Relaxed point defects in Hg4BeSe5 (I-4)

Each is one defect in a periodic cell, named by the atoms that it adds and removes. Nearby atoms may have rearranged, and its site needn't be the most stable one. Unless it was free, the lattice is the bulk crystal's, which may come from another functional.

One interstitial Li atom (Be10Hg40LiSe50, charge +1), relaxed in r2SCAN+rVV10:
101
Lattice="9.3359 9.3359 -5.9569 14.0038 -4.6679 -2.9785 0 -9.3359 -11.9139" pbc="T T T"
Se 21.656 -5.444 -19.604
Hg 20.629 -3.755 -17.851
Hg 14.925 -2.058 -17.905
Hg 16.646 -5.599 -17.847
Se 16.988 -10.148 -16.652
Se 16.968 -0.801 -16.652
Se 18.64 -4.666 -16.367
Se 14.791 -6.363 -16.114
Se 13.201 -2.993 -16.145
Hg 12.049 -10.25 -14.859
Hg 16.047 -8.439 -14.904
Hg 10.246 -6.667 -14.927
Be 13.989 -4.669 -14.895
Hg 8.406 -2.65 -14.904
Hg 17.726 -2.644 -14.901
Hg 12.008 -0.946 -14.859
Hg 21.341 -0.92 -14.87
Hg 15.98 0.938 -14.936
Se 12.296 -5.444 -13.657
Se 6.352 -3.892 -13.667
Se 15.68 -3.887 -13.659
Se 4.681 -9.353 -13.396
Se 14.03 -9.299 -13.389
Se 14.007 0.005 -13.417
Se 10.14 -11.001 -13.161
Se 8.54 -7.632 -13.151
Se 10.111 -1.671 -13.153
Se 19.453 -1.683 -13.164
Se 17.886 1.651 -13.214
Se 8.514 1.683 -13.148
Hg 5.586 -2.021 -11.964
Hg 14.879 -2.021 -11.966
Be 0.006 -9.334 -11.914
Be 9.317 -9.335 -11.925
Hg 3.743 -7.351 -11.943
Hg 13.017 -7.319 -11.932
Hg 7.286 -5.608 -11.891
Hg 16.676 -5.633 -11.949
Hg 11.265 -3.761 -11.906
Be 9.298 -0.005 -11.911
Be 18.659 0 -11.931
Hg 12.972 1.901 -11.915
Hg 22.389 2.003 -11.912
Se 1.7 -8.568 -10.67
Se 11.007 -8.555 -10.669
Se 7.615 -0.787 -10.669
Se 16.965 -0.812 -10.717
Se 20.336 0.781 -10.675
Se 10.967 0.752 -10.627
Se 9.289 -4.679 -10.402
Se 9.309 4.657 -10.383
Se 5.419 -6.341 -10.163
Se 14.764 -6.311 -10.221
Se 3.891 -3 -10.177
Se 13.177 -2.991 -10.205
Se 14.775 2.94 -10.202
Hg 0.796 -6.721 -9.027
Hg 10.305 -6.66 -8.953
Hg 17.771 -2.677 -8.987
Hg 8.561 -2.591 -8.997
Hg 19.622 2.667 -8.962
Be 13.988 4.667 -8.993
Be 4.656 -4.665 -8.889
Be 13.979 -4.656 -8.947
Hg 12.021 -0.975 -8.904
Hg 16.064 0.764 -8.856
Hg 6.669 0.946 -8.917
Hg 10.284 2.662 -8.922
Se 2.924 -5.447 -7.664
Se 12.321 -5.447 -7.679
Se 6.392 -3.887 -7.671
Se 15.672 -3.838 -7.731
Se 12.318 3.899 -7.712
Se 15.674 5.425 -7.722
Se 4.649 -0.002 -7.478
Se 13.97 0.071 -7.444
Se 8.539 1.684 -7.196
Se 17.886 1.704 -7.206
Se 10.117 7.655 -7.208
Se 10.147 -1.69 -7.147
Li 4.658 -4.662 -5.955
Hg 14.884 -1.956 -6.02
Hg 5.679 -1.899 -5.983
Be 18.657 0.011 -5.973
Hg 11.322 5.596 -5.952
Hg 7.432 -5.685 -5.937
Hg 11.339 -3.784 -5.881
Hg 1.866 -3.656 -5.927
Be 9.329 0.012 -5.948
Hg 13.036 2.069 -5.932
Hg 7.345 3.745 -5.946
Se 7.678 -0.766 -4.664
Se 11.024 0.785 -4.705
Se 9.326 4.684 -4.469
Se 9.322 -4.654 -4.427
Se 13.235 -2.971 -4.22
Se 3.87 -2.928 -4.246
Se 5.44 2.998 -4.245
Hg 6.653 0.982 -2.961
Hg 8.392 -2.66 -2.933
Hg 2.615 -0.762 -2.916
